Relaxed structures from a DFT study of these cases:
- W on In's site near the interface of amorphous Al2O3 on amorphous In3GaZn2O8
- W on In's site with added H near the interface of amorphous Al2O3 on amorphous In3GaZn2O8

They can include metastable forms and reference structures, such as a clean host or a free molecule. Learned potentials proposed many of the starting structures, and made any amorphous part.

A periodic cell (Al52Ga10In29O158WZn20, charge +1, net moment 2 μB), relaxed in r2SCAN:
270
Lattice="11 0 0 0 11 0 0 0 26.1985" pbc="T T T"
O 7.551 9.485 0.234
O 0.349 10.071 0.2
In 8.232 3.534 0.408
In 2.554 3.736 0.64
O 5.536 7.156 0.599
Zn 3.625 0.333 0.781
Zn 6.98 0.256 0.824
O 9.231 5.197 0.987
Ga 5.722 5.267 1.042
O 5.978 3.196 1.146
In 3.468 7.451 1.106
In 9.409 9.124 1.07
O 1.323 7.735 1.163
O 3.847 5.214 1.412
In 0.096 6.029 1.422
Zn 0.043 2.428 1.628
O 9.177 2.243 1.699
O 3.274 9.665 1.729
O 3.287 2.036 1.905
Zn 1.34 9.727 1.959
O 1.037 3.978 2.273
O 5.841 0.123 2.408
O 9.434 7.504 2.388
O 8.837 10.547 2.541
O 0.849 0.791 2.554
O 6.522 5.624 2.739
Zn 8.45 5.75 2.69
In 5.32 2.129 2.786
O 3.946 7.247 3.171
Zn 4.088 5.173 3.413
Ga 10.303 0.108 3.502
Ga 2.322 1.544 3.458
Zn 8.854 2.746 3.517
O 0.547 6.508 3.611
O 0.216 9.446 3.612
In 4.272 9.457 3.563
O 7.15 1.985 3.926
O 9.424 4.522 3.993
Ga 10.176 7.741 4.095
In 7.244 10.71 4.115
O 4.675 3.516 4.212
O 6.14 8.93 4.204
O 3.527 0.368 4.256
In 0.62 4.428 4.321
Zn 2.293 7.114 4.264
In 6.366 6.882 4.539
O 10.043 1.534 4.595
O 2.62 5.287 4.824
O 1.754 2.569 4.884
O 8.507 7.129 4.978
O 2.913 8.715 5.189
Zn 1.149 9.496 5.35
O 8.835 10.191 5.524
In 6.296 2.875 5.62
O 6.813 4.991 5.675
O 6.315 0.509 5.95
O 10.812 8.108 5.884
Zn 4.274 0.5 6.021
In 8.917 5.021 6.025
In 3.141 3.865 6.158
O 0.054 4.822 6.323
O 5.141 6.934 6.265
In 9.128 1.072 6.441
Zn 1.163 1.562 6.503
O 4.503 2.355 6.627
O 8.122 2.975 6.755
In 8.827 8.429 6.766
O 1.233 10.632 6.854
Zn 0.343 6.565 7.041
In 3.819 8.239 7.075
Zn 5.84 5.479 7.31
O 10.623 1.82 7.585
O 9.314 6.474 7.63
O 4.285 10.289 7.598
O 2.09 2.845 7.714
O 1.713 7.765 7.864
O 7.129 8.8 7.919
In 6.387 10.799 7.957
O 4.156 4.687 8.059
Ga 0.865 9.48 8.205
O 8.295 0.579 8.345
In 3.956 2.531 8.697
In 7.743 2.776 8.846
O 10.111 9.204 8.846
O 5.901 1.687 8.968
In 0.362 3.043 9.042
O 6.795 4.868 8.963
Zn 8.661 5.594 9.196
O 4.311 7.983 9.178
O 9.44 3.857 9.678
In 6.473 8.071 9.731
Zn 2.179 7.497 9.784
O 1.738 9.669 9.84
In 3.866 10.086 9.777
O 3.217 1.067 9.991
In 4.749 5.225 10.01
In 9.27 0.054 10.081
O 5.989 10.061 10.328
O 10.79 1.402 10.45
O 1.799 3.751 10.381
O 8.432 7.184 10.434
Ga 10.087 8.068 10.381
O 0.449 6.905 10.635
Zn 1.451 0.479 10.657
O 4.6 3.273 10.757
O 7.936 1.659 10.857
Zn 5.957 1.793 10.978
O 3.115 6.295 11.003
O 5.912 6.556 11.196
Ga 2.945 2.801 11.567
O 9.767 9.528 11.561
In 9.335 2.834 11.787
In 1.357 5.318 11.829
Zn 7.72 6.129 11.903
O 3.67 9.472 11.947
O 2.115 1.311 12.329
In 4.323 7.421 12.297
Zn 5.535 10.287 12.303
O 10.854 3.956 12.447
O 7.983 4.444 12.601
O 5.451 1.125 12.736
O 2.875 4.131 12.86
O 5.991 8.544 13.048
O 10.045 1.368 13.334
Ga 9.931 9.169 13.352
Ga 0.865 1.458 13.625
In 2.459 9.508 13.637
O 8.491 7.855 13.668
O 0.578 8.432 13.732
O 0.827 5.7 13.987
O 3.272 7.514 14.023
Ga 5.927 2.037 14.219
Al 10.953 4.218 14.163
O 5.697 3.878 14.265
Al 7.568 4.195 14.295
Zn 3.845 4.458 14.383
O 7.721 2.401 14.542
W 7.017 8.448 14.628
O 1.359 10.977 14.604
O 0.935 2.893 14.773
Al 0.743 7.122 14.924
O 9.513 10.037 14.914
O 6.552 10.216 14.859
O 9.423 4.497 15.022
In 9.215 1.13 15.277
O 7.287 5.774 15.302
O 3.091 9.391 15.718
O 10.188 7.278 15.844
O 5.305 1.498 15.935
O 4.071 5.806 15.903
Al 3.556 7.631 15.858
O 5.681 7.712 15.89
Al 8.985 5.969 15.959
O 1.887 6.87 16.224
O 3.053 3.538 16.273
Al 9.785 8.991 16.334
Al 1.858 10.532 16.296
Al 6.24 0.049 16.415
Al 5.782 5.827 16.391
Al 1.251 2.649 16.535
O 8.042 8.477 16.543
Al 2.369 5.191 16.708
O 10.43 2.076 16.754
O 7.912 0.39 16.86
O 2.101 1.157 16.893
Al 4.572 2.837 16.945
O 0.663 4.334 17.034
O 0.324 9.717 16.961
O 5.778 4.163 17.19
Al 9.812 3.6 17.435
O 5.522 9.807 17.421
O 8.883 5.166 17.522
Al 6.567 8.268 17.545
O 3.863 7.749 17.838
O 8.073 2.885 17.858
O 6.608 6.43 17.947
Al 7.282 4.439 18.131
O 2.615 10.264 18.215
Al 7.953 1.242 18.406
Al 4.096 9.397 18.366
O 4.235 2.039 18.453
O 2.57 5.312 18.455
Al 2.56 1.145 18.733
Al 0.858 9.64 18.699
O 1.454 2.604 18.804
Al 2.726 6.971 18.963
Al 1.133 4.395 19.124
O 6.475 0.609 19.15
O 10.221 3.52 19.211
O 1.35 8.019 19.175
O 6.867 8.552 19.271
O 10.162 9.117 19.279
O 9.355 0.908 19.416
O 0.052 5.78 19.442
O 0.821 0.239 19.562
Al 10.911 1.873 19.555
Al 7.222 6.809 19.722
O 7.506 4.784 19.866
Al 10.678 7.463 19.921
Al 5.09 1.565 19.979
Al 9.453 5.067 19.982
O 8.937 6.832 20.038
O 4.539 9.37 20.141
Al 6.381 10.003 20.319
Al 9.484 10.366 20.293
O 3.368 0.905 20.404
O 3.437 6.801 20.56
O 1.836 4.34 20.915
O 5.925 6.411 20.877
O 5.933 2.856 20.963
O 7.973 10.241 21.088
O 0.449 1.93 21.286
Al 6.116 4.655 21.342
Al 4.825 7.783 21.328
O 5.574 0.387 21.382
Al 0.958 0.218 21.495
O 2.075 9.846 21.539
Al 3.793 10.502 21.495
O 9.845 4.659 21.649
O 0.15 7.451 21.634
Al 2.941 5.524 21.664
O 10.421 10.418 21.754
O 6.171 8.811 21.965
Al 1.368 3.123 22.112
O 4.357 4.584 22.2
Al 6.513 1.692 22.32
Al 1.694 8.186 22.404
Al 0.109 5.783 22.555
O 3.616 8.31 22.59
O 8.172 2.307 22.695
Al 7.547 9.597 22.68
O 7.176 4.874 22.829
O 1.887 6.332 22.821
O 2.76 2.43 23.005
Al 8.812 4.113 22.987
O 3.978 10.936 23.297
O 1.021 0.441 23.436
O 0.638 4.076 23.352
Al 4.135 3.416 23.52
O 8.965 8.912 23.486
Al 10.435 10.01 23.454
O 7.008 0.1 23.567
O 5.58 2.408 23.683
O 9.797 5.899 23.78
Al 2.653 0.881 23.895
O 0.736 8.825 23.867
O 4.979 6.444 24.03
Al 6.524 5.772 24.236
Al 4.117 7.908 24.221
Al 8.556 1.54 24.277
Al 9.215 7.387 24.436
Al 5.4 10.803 24.363
O 9.831 0.34 24.576
O 9.335 3.366 24.606
O 7.519 7.123 24.848
O 5.359 9.098 24.818
Al 0.058 3.865 24.982
O 3.99 3.394 25.296
O 2.788 8.036 25.348
Al 0.533 0.616 25.376
O 2.348 0.624 25.567
Al 5.669 2.587 25.591
O 6.559 4.608 25.566
Al 1 8.41 25.631
O 7.449 1.795 25.652
O 5.175 0.773 25.829
O 10.245 7.777 25.801
Al 6.52 8.221 25.839
O 0.46 2.344 25.866
O 1.009 4.971 25.972

A periodic cell (Al52Ga10In29O158WZn20, charge +3), relaxed in r2SCAN:
270
Lattice="11 0 0 0 11 0 0 0 26.1985" pbc="T T T"
O 0.339 10.053 0.219
O 7.542 9.467 0.269
In 8.221 3.531 0.389
O 5.431 7.11 0.385
In 2.542 3.708 0.624
Zn 6.944 0.248 0.785
Zn 3.624 0.311 0.755
O 9.182 5.207 0.968
Ga 5.692 5.265 0.985
O 6.011 3.23 1.115
In 3.436 7.429 1.125
In 9.412 9.121 1.075
O 1.31 7.723 1.175
O 3.829 5.193 1.408
In 0.067 6.021 1.413
Zn 0.045 2.403 1.628
O 9.18 2.237 1.672
O 3.274 9.649 1.726
O 3.296 2.016 1.893
Zn 1.339 9.721 1.969
O 1.032 3.955 2.28
O 5.839 0.125 2.398
O 9.445 7.491 2.385
O 0.86 0.78 2.563
O 8.856 10.534 2.559
In 5.339 2.137 2.743
O 6.493 5.697 2.669
Zn 8.426 5.75 2.683
O 3.967 7.237 3.177
Zn 4.079 5.144 3.399
Ga 10.317 0.098 3.519
Ga 2.334 1.54 3.458
Zn 8.867 2.743 3.489
O 0.555 6.497 3.615
O 0.233 9.439 3.635
In 4.268 9.461 3.557
O 7.158 1.989 3.899
O 9.415 4.524 3.978
Ga 10.187 7.734 4.086
In 7.254 10.717 4.091
O 4.671 3.486 4.193
O 6.134 8.947 4.207
O 3.507 0.344 4.272
In 0.617 4.421 4.318
Zn 2.3 7.096 4.261
In 6.345 6.893 4.513
O 10.046 1.539 4.59
O 2.631 5.267 4.825
O 1.754 2.552 4.897
O 8.495 7.131 4.959
O 2.904 8.696 5.198
Zn 1.145 9.487 5.387
O 8.837 10.209 5.526
In 6.296 2.868 5.592
O 6.803 4.986 5.62
O 6.334 0.526 5.936
O 10.795 8.105 5.884
Zn 4.292 0.484 6.013
In 8.905 5.027 6.007
In 3.132 3.826 6.15
O 0.043 4.832 6.319
O 5.186 6.958 6.283
In 9.127 1.093 6.434
Zn 1.158 1.552 6.519
O 4.515 2.335 6.628
O 8.106 2.983 6.75
In 8.813 8.428 6.725
O 1.218 10.626 6.898
Zn 0.322 6.573 7.043
In 3.818 8.24 7.06
Zn 5.87 5.462 7.28
O 10.611 1.872 7.572
O 9.287 6.484 7.626
O 4.328 10.281 7.604
O 2.103 2.81 7.75
O 1.679 7.78 7.883
O 7.152 8.841 7.901
In 6.411 10.828 7.935
O 4.144 4.676 7.967
Ga 0.853 9.495 8.264
O 8.311 0.601 8.353
In 3.973 2.463 8.693
In 7.749 2.79 8.847
O 6.804 4.847 8.918
O 10.101 9.226 8.906
O 5.923 1.676 9.015
In 0.362 3.047 9.058
O 4.325 7.958 9.122
Zn 8.661 5.586 9.196
In 6.47 8.032 9.644
O 9.442 3.857 9.708
Zn 2.026 7.549 9.818
In 3.931 10.006 9.809
In 4.524 5.278 9.888
O 1.776 9.643 9.901
O 3.3 0.966 9.975
In 9.285 0.078 10.089
O 10.84 1.383 10.437
O 1.778 3.826 10.394
Ga 9.961 8.07 10.426
O 6.056 9.972 10.416
O 8.329 7.151 10.458
O 0.318 6.903 10.644
Zn 1.532 0.531 10.652
O 4.548 3.325 10.707
O 7.941 1.674 10.876
Zn 5.951 1.888 11.025
O 2.99 6.36 10.976
O 5.764 6.54 10.994
Ga 2.936 2.949 11.623
O 9.69 9.55 11.58
In 9.329 2.831 11.837
Zn 7.438 5.985 11.833
In 1.256 5.373 11.851
O 3.909 9.387 12.064
O 2.166 1.417 12.317
In 4.287 7.265 12.341
Zn 5.64 10.376 12.317
O 10.879 3.905 12.498
O 8.008 4.447 12.657
O 5.466 1.218 12.787
O 2.932 4.314 12.861
O 10.095 1.334 13.326
O 6.154 7.03 13.423
Ga 10.003 9.269 13.364
Ga 0.913 1.477 13.63
O 8.656 7.872 13.716
O 0.634 8.486 13.718
In 2.556 9.504 13.676
O 0.755 5.75 13.964
O 6.523 9.686 13.999
O 3.261 7.497 14.057
Al 10.978 4.223 14.211
Ga 5.951 2.057 14.319
O 5.727 3.905 14.36
Al 7.593 4.209 14.357
Zn 3.864 4.48 14.443
O 7.758 2.408 14.537
W 7.055 8.099 14.538
O 1.452 10.995 14.583
O 0.982 2.903 14.79
Al 0.774 7.166 14.917
O 9.548 10.085 14.927
O 9.476 4.464 15.14
In 9.252 1.156 15.282
O 7.369 5.785 15.405
O 3.114 9.373 15.752
O 10.229 7.311 15.866
Al 3.567 7.617 15.912
O 5.67 7.695 15.942
O 5.308 1.545 16.027
O 4.076 5.804 15.956
Al 9.07 5.983 16.04
O 1.891 6.87 16.227
O 3.046 3.567 16.3
Al 9.797 9.013 16.318
Al 1.882 10.529 16.311
Al 5.782 5.818 16.446
O 8 8.45 16.402
Al 1.295 2.647 16.564
O 7.923 0.371 16.82
O 10.478 2.067 16.773
Al 2.368 5.22 16.767
O 2.127 1.149 16.902
Al 4.538 2.894 17.015
O 0.684 4.352 17.029
O 0.342 9.711 16.96
Al 6.16 0.393 17.081
O 5.784 4.17 17.256
Al 9.896 3.667 17.373
O 5.505 9.824 17.418
Al 6.552 8.286 17.502
O 8.977 5.248 17.616
O 8.175 2.971 17.655
O 3.881 7.72 17.888
O 6.654 6.42 17.956
Al 7.343 4.467 18.107
O 2.609 10.243 18.216
Al 8.116 1.374 18.3
Al 4.088 9.376 18.387
O 4.139 2.067 18.491
O 2.588 5.322 18.515
Al 0.885 9.606 18.706
O 6.434 1.016 18.755
Al 2.533 1.12 18.767
O 1.453 2.606 18.799
Al 2.812 6.959 19.101
O 10.221 3.511 19.186
Al 1.159 4.387 19.173
O 1.402 7.997 19.243
O 6.861 8.53 19.233
O 10.184 9.091 19.261
O 9.341 0.906 19.431
O 0.814 0.242 19.536
Al 10.909 1.878 19.536
O 0.082 5.765 19.482
Al 7.236 6.799 19.703
O 7.547 4.705 19.854
Al 10.692 7.441 19.939
Al 5.076 1.563 19.96
Al 9.467 5.049 19.963
O 8.942 6.816 20.043
O 4.527 9.406 20.114
Al 9.454 10.325 20.263
O 3.376 0.841 20.438
Al 6.299 9.724 20.481
O 3.517 6.736 20.709
O 1.84 4.289 20.942
O 6.008 6.337 20.897
O 5.916 2.839 20.966
O 7.957 10.076 21.041
O 5.774 0.372 21.189
O 0.41 1.918 21.274
Al 6.196 4.59 21.303
Al 0.901 0.207 21.464
O 1.953 9.792 21.484
Al 3.678 10.326 21.457
O 9.859 4.643 21.642
Al 2.923 5.443 21.728
O 0.115 7.432 21.664
O 10.354 10.433 21.747
Al 4.917 7.442 21.803
O 6.175 8.738 22.042
Al 1.331 3.083 22.126
Al 6.567 1.653 22.256
O 4.364 4.545 22.272
Al 1.653 8.162 22.409
Al 0.091 5.767 22.559
O 3.559 8.444 22.61
O 8.196 2.307 22.685
Al 7.595 9.567 22.696
O 7.193 4.843 22.82
O 1.875 6.32 22.843
O 2.72 2.376 22.999
Al 8.839 4.118 22.997
O 4.018 10.95 23.191
O 0.998 0.395 23.402
O 0.633 4.061 23.363
Al 10.45 10.015 23.448
O 7.045 0.083 23.526
Al 4.131 3.3 23.489
O 8.992 8.899 23.519
O 5.084 6.715 23.575
O 5.57 2.28 23.653
Al 2.642 0.805 23.833
O 9.765 5.864 23.784
O 0.731 8.814 23.884
Al 6.494 5.81 24.141
Al 4.093 8.049 24.243
Al 8.576 1.541 24.266
Al 5.416 10.893 24.307
Al 9.21 7.362 24.448
O 9.842 0.338 24.592
O 9.351 3.342 24.622
O 7.488 7.135 24.816
O 5.352 9.185 24.831
Al 0.071 3.835 24.993
O 3.984 3.361 25.267
Al 0.544 0.587 25.381
O 2.778 7.998 25.36
O 2.364 0.521 25.51
O 6.438 4.634 25.464
O 7.442 1.803 25.625
Al 5.672 2.597 25.56
Al 0.983 8.39 25.64
O 5.179 0.785 25.829
O 10.237 7.742 25.818
Al 6.508 8.249 25.811
O 0.529 2.321 25.872
O 0.994 4.959 25.985

A periodic cell (Al52Ga10In29O158WZn20, charge +2, net moment 1 μB), relaxed in r2SCAN:
270
Lattice="11 0 0 0 11 0 0 0 26.1985" pbc="T T T"
O 7.543 9.475 0.243
O 0.336 10.064 0.211
In 8.243 3.519 0.397
In 2.554 3.742 0.637
O 5.544 7.152 0.614
Zn 6.94 0.236 0.81
Zn 3.602 0.333 0.771
O 9.229 5.183 1.004
Ga 5.729 5.263 1.042
In 3.475 7.45 1.103
In 9.402 9.118 1.067
O 5.979 3.193 1.151
O 1.327 7.731 1.168
O 3.852 5.213 1.419
In 0.09 6.033 1.408
Zn 0.051 2.435 1.62
O 9.186 2.235 1.704
O 3.272 9.669 1.735
O 3.292 2.034 1.911
Zn 1.337 9.713 1.958
O 1.042 3.984 2.278
O 5.842 0.112 2.43
O 9.441 7.501 2.395
O 0.858 0.794 2.555
O 8.846 10.527 2.563
Zn 8.453 5.743 2.696
In 5.324 2.125 2.782
O 6.523 5.623 2.752
O 3.955 7.257 3.176
Zn 4.093 5.175 3.409
Ga 10.318 0.112 3.49
Ga 2.329 1.541 3.461
Zn 8.864 2.745 3.514
O 0.556 6.516 3.623
O 0.23 9.45 3.631
In 4.281 9.465 3.558
O 7.157 1.982 3.926
O 9.431 4.518 4.008
Ga 10.187 7.75 4.099
In 7.26 10.709 4.121
O 4.677 3.514 4.218
O 6.137 8.943 4.24
O 3.528 0.366 4.276
In 0.628 4.44 4.322
Zn 2.302 7.122 4.26
In 6.376 6.891 4.53
O 10.041 1.521 4.599
O 2.633 5.293 4.83
O 1.758 2.57 4.887
O 8.516 7.136 4.986
O 2.919 8.716 5.207
Zn 1.16 9.504 5.369
In 6.309 2.883 5.608
O 8.83 10.186 5.558
O 6.828 4.995 5.668
O 10.818 8.115 5.902
Zn 4.313 0.496 6.023
O 6.352 0.523 5.978
In 8.931 5.033 6.032
In 3.159 3.849 6.135
O 0.068 4.837 6.332
O 5.154 6.931 6.257
In 9.13 1.07 6.445
Zn 1.161 1.571 6.504
O 4.524 2.355 6.629
O 8.126 2.984 6.752
In 8.837 8.423 6.777
O 1.2 10.644 6.877
Zn 0.355 6.577 7.047
In 3.841 8.23 7.075
Zn 5.85 5.475 7.292
O 10.61 1.905 7.549
O 9.313 6.477 7.642
O 4.322 10.274 7.589
O 2.111 2.851 7.716
O 1.729 7.769 7.882
O 7.153 8.797 7.94
In 6.418 10.802 7.981
O 4.177 4.694 8.06
Ga 0.865 9.479 8.228
O 8.323 0.598 8.372
In 3.983 2.549 8.691
In 7.758 2.81 8.822
O 10.131 9.216 8.903
O 5.934 1.72 8.974
In 0.389 3.069 9.022
O 6.812 4.9 8.957
Zn 8.644 5.682 9.25
O 4.368 7.959 9.171
O 9.456 3.927 9.67
Zn 2.17 7.499 9.803
In 6.523 8.084 9.76
O 1.765 9.669 9.847
In 3.893 10.065 9.757
O 3.272 1.048 9.937
In 4.782 5.268 9.996
In 9.33 0.108 10.093
O 6.023 10.081 10.296
O 10.861 1.435 10.404
O 1.779 3.807 10.397
O 8.46 7.245 10.5
Ga 10.11 8.14 10.501
Zn 1.52 0.525 10.625
O 0.44 6.917 10.666
O 4.597 3.313 10.752
O 7.967 1.734 10.856
Zn 5.959 1.812 10.967
O 3.125 6.293 10.992
O 5.957 6.574 11.204
Ga 2.961 2.891 11.583
O 9.802 9.641 11.601
In 9.255 3.062 11.688
In 1.334 5.332 11.845
O 3.695 9.473 11.898
Zn 7.759 6.38 12.159
O 2.196 1.364 12.301
In 4.353 7.424 12.273
Zn 5.564 10.3 12.286
O 10.934 3.666 12.549
O 8.033 4.563 12.641
O 5.472 1.127 12.701
O 2.849 4.18 12.908
O 5.949 8.596 13.062
O 10.235 0.882 13.359
Ga 10.364 9.957 13.366
Ga 0.975 1.528 13.617
In 2.575 9.502 13.639
O 8.265 7.588 13.703
O 0.613 8.591 13.711
O 0.622 5.772 13.836
O 3.287 7.481 13.981
Ga 5.996 1.952 14.22
O 5.736 3.786 14.235
Al 10.942 4.213 14.213
Al 7.582 4.157 14.312
O 7.826 2.337 14.425
Zn 3.906 4.408 14.403
W 7.011 8.47 14.644
O 1.457 10.99 14.569
O 0.912 2.879 14.828
Al 0.68 7.183 14.823
O 6.595 10.284 14.849
O 9.399 9.958 14.931
O 9.429 4.443 15.096
In 9.22 1.068 15.349
O 7.261 5.616 15.404
O 3.121 9.354 15.711
O 10.169 7.248 15.811
Al 3.548 7.584 15.825
O 5.337 1.492 15.941
O 4.067 5.774 15.896
O 5.681 7.676 15.867
Al 8.953 5.954 15.981
O 1.857 6.819 16.09
O 3.046 3.515 16.276
Al 9.768 8.932 16.322
Al 1.884 10.498 16.286
Al 6.243 0.028 16.434
Al 5.762 5.791 16.427
Al 1.255 2.625 16.603
O 8.025 8.428 16.553
Al 2.342 5.175 16.683
O 10.425 2.046 16.785
O 7.908 0.371 16.9
O 2.108 1.121 16.88
O 0.322 9.688 16.912
Al 4.56 2.809 16.958
O 0.64 4.331 17
O 5.738 4.138 17.243
Al 9.804 3.609 17.407
O 5.516 9.772 17.416
O 8.888 5.18 17.569
Al 6.554 8.236 17.552
O 8.066 2.883 17.831
O 3.832 7.716 17.812
O 6.581 6.412 17.968
Al 7.271 4.432 18.137
O 2.606 10.227 18.193
Al 7.937 1.251 18.427
O 2.537 5.308 18.428
Al 4.085 9.36 18.354
O 4.213 1.992 18.451
Al 2.544 1.106 18.728
O 1.444 2.594 18.739
Al 0.839 9.622 18.666
Al 2.707 6.953 18.962
Al 1.117 4.387 19.125
O 6.458 0.601 19.152
O 10.224 3.513 19.192
O 1.331 8.005 19.155
O 6.855 8.536 19.275
O 10.147 9.112 19.253
O 9.342 0.906 19.424
O 0.821 0.23 19.521
Al 10.899 1.861 19.525
O 0.048 5.773 19.453
Al 7.212 6.796 19.736
O 7.495 4.765 19.876
Al 10.664 7.456 19.918
Al 5.066 1.546 19.984
Al 9.442 5.058 19.967
O 8.927 6.825 20.04
O 4.525 9.349 20.132
Al 6.367 9.987 20.319
Al 9.466 10.352 20.282
O 3.34 0.883 20.409
O 3.428 6.782 20.551
O 1.843 4.312 20.895
O 5.916 6.397 20.888
O 5.912 2.839 20.964
O 7.96 10.229 21.087
O 0.46 1.917 21.25
Al 6.107 4.639 21.343
Al 4.814 7.768 21.323
O 5.555 0.369 21.383
Al 0.958 0.204 21.466
O 2.064 9.824 21.529
Al 3.78 10.477 21.494
O 9.83 4.648 21.64
O 0.135 7.449 21.63
Al 2.933 5.505 21.656
O 10.419 10.407 21.732
O 6.157 8.801 21.966
Al 1.365 3.104 22.099
O 4.349 4.575 22.207
Al 6.497 1.678 22.316
Al 1.682 8.17 22.399
Al 0.093 5.772 22.542
O 3.607 8.292 22.586
O 8.158 2.289 22.69
Al 7.539 9.583 22.679
O 7.167 4.855 22.832
O 1.872 6.315 22.804
O 2.752 2.417 23.006
Al 8.8 4.088 22.975
O 0.629 4.059 23.336
O 3.964 10.917 23.298
O 1.004 0.43 23.42
Al 10.438 10.008 23.436
Al 4.126 3.404 23.522
O 8.965 8.907 23.482
O 7.002 0.089 23.571
O 5.569 2.391 23.688
O 9.801 5.889 23.783
Al 2.635 0.864 23.884
O 0.73 8.817 23.867
O 4.977 6.435 24.053
Al 6.524 5.762 24.235
Al 4.112 7.9 24.218
Al 8.535 1.513 24.27
Al 9.219 7.38 24.431
Al 5.388 10.796 24.361
O 9.822 0.327 24.572
O 9.327 3.354 24.601
O 7.521 7.115 24.846
O 5.354 9.09 24.821
Al 0.052 3.857 24.967
O 3.988 3.387 25.302
Al 0.514 0.609 25.373
O 2.786 8.031 25.35
O 2.33 0.608 25.558
Al 5.667 2.583 25.593
O 6.563 4.6 25.571
Al 0.996 8.405 25.629
O 7.441 1.783 25.656
O 5.168 0.761 25.838
O 10.244 7.761 25.808
Al 6.518 8.209 25.834
O 0.453 2.338 25.862
O 1.002 4.96 25.968
